Relaxed structures: amorphous Sb40Ge10Se50

A learned potential made each cell by melting and quenching, and DFT then relaxed it at 0 K.

A cell of the glass, with its volume free (10 Ge, 40 Sb and 50 Se atoms), relaxed in r2SCAN+rVV10:
100
Lattice="14.4801 0 0 0 14.4801 0 0 0 14.4801" pbc="T T T"
Sb 4.142 5.537 0.318
Sb 7.34 10.555 0.366
Se 7.512 0.959 0.546
Se 3.442 11.198 0.482
Sb 5.447 13.818 0.743
Sb 11.902 0.466 0.844
Se 3.757 1.323 0.906
Se 8.802 4.93 0.877
Se 1.687 5.101 0.861
Sb 1.654 9.352 0.964
Sb 13.778 6.99 1.547
Sb 5.643 7.7 1.564
Se 9.602 12.968 1.827
Se 11.504 8.464 1.917
Sb 14.241 11.431 1.87
Se 10.383 2.174 1.955
Sb 0.833 0.811 2.581
Se 1.783 12.832 2.706
Sb 12.188 4.945 2.901
Sb 8.154 0.428 2.987
Ge 7.754 4.84 3.003
Se 5.926 13.357 3.226
Se 6.042 3.183 3.374
Se 2.647 8.744 3.35
Se 6.971 6.974 3.648
Se 14.157 3.457 3.739
Sb 1.971 4.8 3.775
Sb 10.956 11.885 3.77
Se 13.311 14.291 4.141
Sb 0.533 7.286 4.206
Se 13.851 10.276 4.217
Se 2.556 1.466 4.346
Sb 9.191 9.711 4.488
Se 9.171 4.254 4.819
Sb 11.384 1.432 4.898
Se 12.154 6.549 5.029
Se 5.203 10.55 4.965
Sb 1.727 10.787 5.162
Se 10.059 13.647 5.582
Sb 6.751 3.67 5.865
Sb 3.82 14.085 6.116
Se 4.565 6.854 6.269
Sb 7.545 11.341 6.25
Sb 0.14 0.623 6.618
Se 7.947 1.479 6.593
Se 1.652 4.535 6.553
Sb 11.044 9.244 6.676
Ge 4.904 9.146 6.823
Se 4.304 2.02 7.09
Sb 11.356 5.353 7.225
Se 0.167 12.431 7.178
Se 12.335 1.625 7.364
Ge 2.507 6.541 7.408
Sb 1.129 8.905 7.374
Se 9.703 7.258 7.729
Se 6.964 9.417 7.944
Ge 11.165 13.222 8.014
Ge 6.181 0.959 8.107
Se 9.824 11.025 8.178
Se 13.539 6.293 8.442
Se 3.301 9.902 8.44
Se 5.615 13.219 8.39
Sb 2.295 13.236 8.63
Se 0.753 0.818 9.233
Se 9.311 14.09 9.44
Ge 9.303 2.052 9.607
Sb 2.108 3.547 9.636
Se 2.939 6.147 9.786
Se 6.65 2.257 10.076
Ge 14.187 4.747 10.209
Se 12.222 3.362 10.412
Se 11.977 8.967 10.44
Sb 14.477 8.216 10.626
Sb 5.664 7.411 10.68
Sb 7.305 11.349 10.813
Se 9.225 5.504 11.002
Sb 0.071 12.139 11.207
Se 3.344 0.288 11.284
Se 8.07 8.809 11.263
Sb 11.676 11.407 11.266
Se 4.82 11.109 11.477
Sb 5.846 0.324 11.809
Sb 6.879 5.174 12.066
Sb 13.741 1.217 12.196
Se 14.171 6.091 12.2
Se 9.526 2.046 12.301
Se 0.957 9.998 12.346
Sb 2.431 2.509 12.4
Sb 11.025 4.248 12.555
Sb 11.091 14.448 12.583
Sb 3.736 7.711 12.835
Se 8.142 12.3 13.078
Se 0.154 13.475 13.426
Sb 5.141 2.646 13.605
Ge 8.682 8.607 13.616
Ge 5.005 9.983 13.597
Sb 11.392 8.462 13.784
Se 11.792 11.003 13.831
Se 13.269 2.624 14.313
Ge 7.424 6.602 14.291

A cell of the glass, with its volume free (10 Ge, 40 Sb and 50 Se atoms), relaxed in r2SCAN+rVV10:
100
Lattice="14.5352 0 0 0 14.5352 0 0 0 14.5352" pbc="T T T"
Se 3.072 5.401 0.127
Se 0.635 13.841 0.109
Se 5.193 8.968 1.009
Se 8.582 9.793 1.008
Se 8.748 13.87 1.092
Se 7.627 3.063 1.181
Se 11.706 4.323 1.16
Sb 4.416 2.862 1.341
Sb 13.243 6.526 1.258
Se 1.368 8.579 1.292
Sb 9.419 7.286 1.376
Se 1.842 2.699 1.977
Se 5.019 0.327 2.119
Ge 7.285 0.903 2.13
Se 7.047 6.582 2.194
Sb 2.867 6.645 2.405
Se 13.828 11.278 2.41
Se 3.142 11.886 2.467
Sb 10.365 0.364 2.911
Sb 5.412 10.755 2.943
Sb 1.844 0.333 3.005
Sb 0.369 5.376 3.364
Sb 7.412 4.377 3.51
Sb 1.355 10.016 3.466
Se 13.834 0.579 3.586
Se 4.806 4.086 3.662
Ge 13.236 12.838 4.096
Se 10.86 12.717 4.182
Se 8.224 0.938 4.329
Se 10.867 5.972 4.359
Sb 11.958 8.32 4.404
Se 4.471 8.804 4.423
Se 8.49 8.916 4.62
Se 14.519 7.613 4.788
Sb 11.854 3.157 5.526
Se 2.385 0.716 5.669
Sb 7.251 6.901 5.908
Sb 4.995 1.098 6.038
Sb 1.977 12.363 6.048
Se 5.053 12.226 6.078
Se 13.858 12.259 6.269
Sb 8.282 10.692 6.529
Se 13.508 4.767 6.611
Ge 4.62 9.869 6.566
Se 9.695 3.708 6.946
Sb 9.901 6.355 6.905
Se 2.754 4.955 6.951
Se 12.463 1.112 7.126
Se 2.28 9.64 7.123
Sb 12.346 9.354 7.276
Ge 0.715 3.232 7.527
Ge 4.433 3.277 7.536
Sb 8.05 0.901 7.945
Se 6.407 4.554 8.04
Sb 6.586 8.832 8.063
Se 9.971 9.686 8.275
Sb 5.053 13.429 8.492
Ge 10.654 0.723 8.583
Se 1.932 13.102 8.557
Se 7.643 13.094 8.95
Se 12.847 7.429 8.96
Sb 3.141 6.501 9.077
Ge 11.424 4.321 9.268
Se 11.189 13.05 9.278
Se 3.709 2.331 9.596
Sb 2.381 10.731 9.641
Se 0.267 4.122 9.771
Se 9.388 5.807 9.808
Ge 5.839 6.196 9.793
Se 4.997 10.976 9.759
Sb 7.951 2.48 10.474
Se 10.627 2.161 10.573
Sb 0.165 0.896 10.651
Se 13.579 11.079 10.686
Sb 10.961 7.752 10.787
Sb 2.625 4.315 10.938
Ge 12.904 13.366 10.908
Sb 12.327 5.434 11.786
Sb 0.853 8.009 11.801
Sb 5.369 13.928 11.822
Se 5.558 4.626 11.855
Sb 3.706 8.487 12.002
Se 2.566 12.284 11.987
Se 9.296 11.234 12.159
Se 7.557 0.734 12.357
Se 13.727 2.327 12.593
Ge 1.733 14.396 12.583
Se 11.58 13.712 12.906
Se 3.713 1.115 13.03
Sb 14.366 10.442 13.114
Sb 7.248 9.932 13.23
Sb 0.16 5.704 13.406
Sb 10.337 4.364 13.515
Se 8.961 6.627 13.455
Sb 5.231 6.524 13.569
Se 12.17 9.149 13.773
Sb 3.5 10.527 14.153
Sb 5.858 12.246 14.177
Sb 10.663 11.217 14.333
Sb 13.007 0.714 14.467

A cell of the glass, with its volume free (10 Ge, 40 Sb and 50 Se atoms), relaxed in r2SCAN+rVV10:
100
Lattice="14.5799 0 0 0 14.5799 0 0 0 14.5799" pbc="T T T"
Sb 0.681 6.744 0.073
Se 1.408 2.829 0.16
Sb 11.546 4.703 0.243
Se 2.435 8.658 0.224
Se 10.475 13.476 0.344
Sb 6.195 11.732 0.401
Sb 8.875 5.726 0.78
Se 6.16 7.909 0.791
Se 5.133 1.332 0.874
Sb 1.993 0.334 1.123
Se 13.982 14.568 1.534
Sb 6.974 14.24 1.701
Sb 1.282 4.652 2.026
Sb 11.326 1.441 2.218
Se 12.638 10.839 2.202
Sb 4.689 9.467 2.26
Ge 10.892 12.364 2.426
Sb 4.054 5.139 2.579
Se 12.269 6.824 2.582
Se 1.995 12.227 2.659
Se 8.858 2.09 2.944
Ge 4.457 2.498 2.887
Se 8.694 11.496 2.878
Ge 8.921 4.46 3.128
Ge 14.102 12.755 3.33
Se 2.351 1.45 3.56
Sb 8.915 9.004 3.626
Se 2.973 8.268 3.941
Se 12.502 2.966 4.027
Se 5.757 13.684 3.985
Se 11.31 14.08 4.017
Sb 14.181 7.573 4.224
Se 6.423 8.756 4.151
Sb 11.253 5.189 4.415
Se 6.96 4.868 4.457
Sb 6.235 2.314 4.877
Sb 2.69 13.281 4.93
Sb 0.464 4.841 5.176
Sb 3.38 5.299 5.444
Sb 7.906 13.411 5.545
Se 0.412 14.061 5.949
Sb 13.129 10.716 6.176
Se 12.592 8.155 6.252
Sb 3.874 9.091 6.28
Ge 9.011 9.801 6.252
Sb 3.774 2.586 6.394
Se 2.117 11.059 6.41
Se 10.637 11.566 6.364
Se 7.133 11.222 6.716
Se 6.63 6.853 7.297
Se 10.462 0.891 7.386
Se 10.256 4.798 7.439
Se 1.826 7.901 7.397
Sb 8.579 2.726 7.603
Sb 12.437 3.306 7.655
Se 14.446 5.042 7.787
Se 6.966 14.565 7.814
Sb 8.709 8.044 8.332
Sb 1.162 13.118 8.371
Se 3.598 14.238 8.363
Se 4.975 3.165 8.702
Se 13.249 11.269 8.736
Sb 2.822 5.906 8.782
Se 14.433 0.937 8.888
Sb 9.153 13.679 8.944
Sb 12.994 7.346 9.39
Se 4.862 9.417 9.55
Sb 5.427 6.856 9.594
Ge 3.599 1.539 9.827
Sb 0.416 9.523 9.825
Ge 7.2 9.652 10.033
Ge 9.236 2.776 10.222
Sb 12.202 0.426 10.307
Se 11.017 8.836 10.266
Sb 11.887 3.26 10.497
Sb 1.169 2.485 10.559
Se 7.372 11.935 10.854
Se 2.179 7.173 11.032
Se 9.013 0.529 11.14
Sb 4.042 12.857 11.316
Se 7.79 4.288 11.387
Se 1.41 13.016 11.482
Se 4.648 0.781 11.839
Se 13.361 6.28 11.758
Se 11.304 12.063 11.822
Se 7.592 8.585 12.171
Ge 12.002 9.834 12.177
Se 14.339 9.829 12.359
Ge 1.276 0.632 12.615
Sb 10.903 6.473 12.58
Sb 2.044 5.081 12.654
Se 13.284 0.641 12.773
Sb 8.389 10.944 13.094
Sb 4.548 7.972 13.309
Se 4.462 5.377 13.544
Se 10.439 2.572 13.642
Sb 7.982 3.338 13.848
Se 3.918 12.07 13.832
Sb 12.819 12.829 13.903
Se 11.127 8.658 14.066

A cell of the glass, with its volume free (10 Ge, 40 Sb and 50 Se atoms), relaxed in r2SCAN+rVV10:
100
Lattice="14.4577 0 0 0 14.4577 0 0 0 14.4577" pbc="T T T"
Sb 13.327 4.053 0.04
Se 2.923 8.6 0.042
Sb 5.494 5.347 0.422
Sb 6.634 0.536 0.462
Se 8.684 11.519 0.627
Sb 1.434 10.643 0.719
Sb 10.675 14.165 0.763
Ge 1.452 6.913 0.859
Se 12.508 12.146 1.062
Se 12.652 1.358 1.25
Sb 11.148 5.509 1.379
Sb 6.437 8.98 1.687
Sb 10.565 10.11 1.707
Se 4.181 13.514 1.778
Sb 2.707 4.822 1.856
Se 6.275 3.509 2.07
Se 8.752 7.782 2.062
Se 14.205 7.941 2.214
Se 0.217 3.909 2.275
Sb 2.043 0.487 2.454
Sb 4.835 6.95 2.944
Sb 9.891 3.474 3.041
Se 3.078 9.873 3.333
Se 8.591 0.047 3.465
Sb 6.699 11.249 3.583
Se 0.749 13.224 3.906
Sb 12.361 5.908 3.972
Se 9.219 10.871 4.172
Sb 6.441 4.936 4.293
Sb 1.05 8.701 4.366
Sb 12.124 2.325 4.58
Se 11.678 8.432 4.577
Sb 9.078 8.142 4.677
Se 9.892 5.338 4.947
Sb 6.454 0.075 4.969
Se 4.394 3.478 4.991
Se 1.959 6.359 4.998
Sb 10.753 14.243 5.037
Se 1.094 2.215 5.429
Se 5.442 7.996 5.63
Sb 3.299 11.671 5.584
Se 7.857 2.219 6.01
Ge 1.003 14.402 6.002
Sb 5.952 10.609 6.307
Ge 3.348 7.437 6.682
Se 12.482 10.706 6.898
Se 13.24 14.005 6.934
Se 7.068 13.184 7.008
Sb 11.318 3.341 7.191
Se 13.623 5.144 7.167
Sb 9.547 0.822 7.514
Sb 4.015 3.15 7.545
Sb 2.11 9.745 7.453
Se 2.643 13.645 7.492
Se 6.853 5.572 7.58
Sb 12.342 8.287 7.83
Sb 0.683 3.25 7.868
Sb 8.838 10.561 8.104
Sb 6.919 3.088 8.329
Se 9.741 8.044 8.279
Sb 12.879 1.452 8.697
Sb 4.362 5.852 8.651
Se 4.174 9.991 9.014
Sb 12.872 11.752 9.246
Se 10.332 12.362 9.528
Sb 9.796 4.805 10.003
Se 1.627 6.989 9.98
Se 13.073 9.257 10.207
Se 7.249 10.339 10.193
Se 2.955 1.821 10.36
Sb 6.926 7.727 10.564
Se 5.906 13.881 10.716
Se 14.446 4.055 10.84
Se 10.989 2.758 11.108
Sb 2.883 9.003 11.102
Se 13.813 0.312 11.594
Ge 0.896 2.023 11.625
Se 7.589 4.335 11.555
Se 11.447 6.107 11.559
Sb 10.571 8.532 11.613
Ge 4.18 0.514 11.905
Sb 8.769 1.677 11.885
Ge 1.872 5.349 11.87
Se 4.904 7.738 12.157
Sb 9.167 11.777 12.45
Se 2.528 13.373 12.568
Se 10.676 13.993 12.553
Se 0.377 10.862 12.779
Ge 6.808 13.112 12.819
Se 8.186 7.795 12.91
Ge 12.456 11.216 13.156
Se 5.104 2.032 13.488
Se 0.045 6.378 13.462
Se 5.493 11.177 13.464
Ge 8.159 5.362 13.791
Se 1.539 2.29 13.903
Se 11.81 8.849 13.915
Sb 0.244 0.059 14.439
Se 8.839 2.118 14.443
Ge 3.526 12.166 14.374

A cell of the glass, with its volume free (10 Ge, 40 Sb and 50 Se atoms), relaxed in r2SCAN+rVV10:
100
Lattice="14.5919 0 0 0 14.5919 0 0 0 14.5919" pbc="T T T"
Se 4.284 11.354 0.126
Sb 2.832 2.976 0.34
Ge 9.877 2.964 0.408
Se 6.289 2.416 0.472
Se 12.394 12.242 0.526
Sb 12.057 5.679 0.847
Se 9.896 0.662 1.12
Se 0.758 4.329 1.093
Se 2.17 13.301 1.65
Se 4.806 5.474 1.909
Se 13.674 0.909 2.089
Se 6.803 13.494 2.109
Se 9.721 4.367 2.342
Ge 2.77 10.89 2.308
Ge 8.004 0.934 2.698
Sb 6.604 3.736 2.761
Se 7.196 8.075 2.875
Ge 0.588 2.776 3.12
Sb 2.015 6.48 3.075
Ge 0.38 13.833 3.127
Sb 9.327 10.755 3.46
Se 14.421 7.782 3.563
Se 13.703 11.913 3.716
Se 13.27 4.307 3.767
Ge 5.384 6.881 3.766
Sb 4.891 13.914 3.801
Sb 11.276 8.676 3.876
Se 4.761 2.344 3.983
Sb 11.294 2.634 3.965
Se 4.733 11.237 4.047
Se 3.561 8.197 4.441
Se 8.982 14.537 5.004
Se 2.044 4.768 5.099
Sb 7.579 9.273 5.216
Se 1.418 14.379 5.234
Sb 9.428 7.009 5.419
Se 6.183 5.564 5.575
Sb 10.441 12.31 5.567
Se 12.732 0.821 5.809
Sb 6.477 2.255 5.979
Se 10.315 3.767 6.081
Sb 0.024 7.748 6.14
Sb 14.329 12.525 6.198
Sb 6.667 13.979 6.159
Sb 14.376 4.789 6.42
Sb 12.3 9.472 6.443
Sb 3.765 11.812 6.524
Se 1.505 10.601 6.587
Se 8.747 11.407 7.279
Sb 10.807 1.544 7.442
Ge 14.417 1.873 7.422
Sb 4.12 2.359 7.58
Sb 11.043 7.323 7.88
Sb 3.14 7.924 7.866
Se 4.888 10.018 7.95
Sb 5.67 6.541 8.076
Se 1.631 4.991 8.525
Se 11.568 13.152 8.679
Se 4.333 0.072 8.882
Se 12.588 2.522 9.085
Sb 8.544 8.198 9.09
Se 0.547 14.298 9.06
Se 8.263 0.506 9.255
Se 7.853 3.959 9.381
Sb 5.211 4.154 9.581
Sb 9.196 12.679 9.712
Se 14.543 8.079 10.057
Sb 14.48 5.488 10.391
Sb 1.993 1.601 10.539
Ge 2.388 7.874 10.508
Sb 12.969 14.409 10.54
Ge 8.622 5.933 10.568
Sb 6.11 0.629 10.738
Se 10.878 5.273 11.029
Se 5.477 7.01 11.168
Se 3.018 10.137 11.321
Sb 6.092 9.549 11.418
Se 13.408 11.792 11.403
Se 8.84 9.287 11.489
Se 6.353 12.848 11.716
Se 14.552 2.338 12.022
Sb 11.449 7.56 12.169
Se 10.28 13.849 12.248
Se 2.906 14.538 12.289
Sb 1.795 6.039 12.514
Se 3.432 3.949 12.569
Sb 7.549 6.253 13.038
Sb 10.954 11.449 13.105
Sb 7.878 3.291 13.227
Se 13.523 6.812 13.54
Ge 2.765 9.745 13.642
Sb 7.966 13.872 13.64
Sb 14.588 12.27 13.702
Sb 1.028 0.882 13.935
Se 12.027 3.412 14.147
Se 9.983 7.055 14.325
Se 3.864 7.812 14.428
Sb 6.062 9.336 14.403
Se 0.589 9.809 14.498
Se 8.605 11.571 14.573

A cell of the glass, with its volume free (10 Ge, 40 Sb and 50 Se atoms), relaxed in r2SCAN+rVV10:
100
Lattice="14.5091 0 0 0 14.5091 0 0 0 14.5091" pbc="T T T"
Se 4.285 8.579 0.038
Sb 10.673 13.453 0.022
Se 1.171 4.707 0.108
Ge 2.913 10.594 0.215
Se 4.877 13.953 0.262
Sb 6.855 8.899 0.452
Sb 1.183 0.56 0.571
Ge 3.351 3.819 0.756
Sb 7.449 1.97 1.021
Sb 13.591 8.868 1.105
Se 9.231 5.903 1.221
Sb 7.353 11.635 1.2
Sb 11.255 4.154 1.461
Se 9.677 10.57 1.943
Se 13.371 11.935 1.878
Se 5.978 5.547 2.057
Se 2.86 11.907 2.193
Se 11.891 0.863 2.327
Sb 3.613 6.505 2.334
Ge 13.925 14.217 2.388
Se 8.624 0.197 2.523
Se 2.656 2.088 2.479
Se 0.868 8.133 2.844
Sb 6.988 7.72 3.098
Se 13.77 4.407 3.538
Se 9.908 3.536 3.647
Sb 0.727 11.37 3.701
Se 6.533 11.524 3.726
Se 11.655 7.231 3.817
Se 4.601 8.416 3.883
Sb 6.376 14.382 3.971
Se 5.871 2.786 4.214
Sb 9.159 11.474 4.365
Sb 1.37 3.168 4.505
Se 0.358 13.858 4.554
Se 2.677 5.34 4.704
Sb 14.125 6.706 4.689
Sb 11.659 2.115 4.938
Se 12.143 10.692 5.135
Ge 11.052 8.625 5.642
Se 8.785 9.257 5.742
Sb 7.966 3.183 5.85
Se 4.191 14.088 5.797
Se 7.9 5.708 6.046
Sb 10.359 14.233 6.089
Sb 4.264 2.053 6.179
Se 7.717 14.168 6.256
Sb 5.176 6.271 6.544
Se 0.596 10.604 6.977
Se 10.864 3.559 7.186
Se 2.656 7.4 7.223
Se 4.205 11.065 7.193
Sb 12.798 11.689 7.483
Se 11.724 7.598 7.658
Sb 2.185 12.524 7.84
Se 13.543 0.995 7.946
Se 6.306 2.394 7.908
Sb 14.144 3.55 7.916
Se 6.189 8.238 8.069
Ge 3.933 9.002 8.398
Sb 10.986 1.306 8.489
Se 2.076 3.003 8.775
Sb 5.119 4.567 8.972
Ge 11.866 9.6 8.992
Sb 7.734 5.73 9.385
Sb 0.683 7.939 9.386
Se 9.57 10.029 9.583
Sb 6.271 12.219 9.719
Se 4.715 14.267 9.806
Se 8.407 13.748 10.089
Se 1.616 11.626 10.238
Sb 12.735 4.482 10.309
Se 8.769 3.436 10.369
Se 12.068 12.904 10.722
Ge 9.872 12.039 10.824
Sb 2.947 9.05 10.888
Se 13.098 8.989 10.906
Se 3.914 6.462 10.997
Sb 1.727 3.466 11.308
Sb 2.566 13.8 11.424
Sb 0.333 6.007 11.509
Sb 13.764 2.063 11.607
Sb 5.908 2.354 11.604
Sb 6.367 6.838 11.748
Se 10.001 6.363 11.997
Se 5.833 11.223 12.132
Ge 8.957 4.287 12.573
Se 10.64 0.963 12.852
Se 0.185 13.63 13.009
Sb 3.49 1.975 13.106
Se 9.487 11.445 13.09
Sb 12.71 11.905 13.124
Se 6.571 4.587 13.164
Ge 3.983 12.328 13.183
Sb 6.984 0.186 13.318
Se 0.947 9.524 13.828
Sb 10.399 7.64 14.237
Ge 9.739 2.669 14.3
Sb 13.915 2.806 14.418
Se 12.855 6.687 14.407
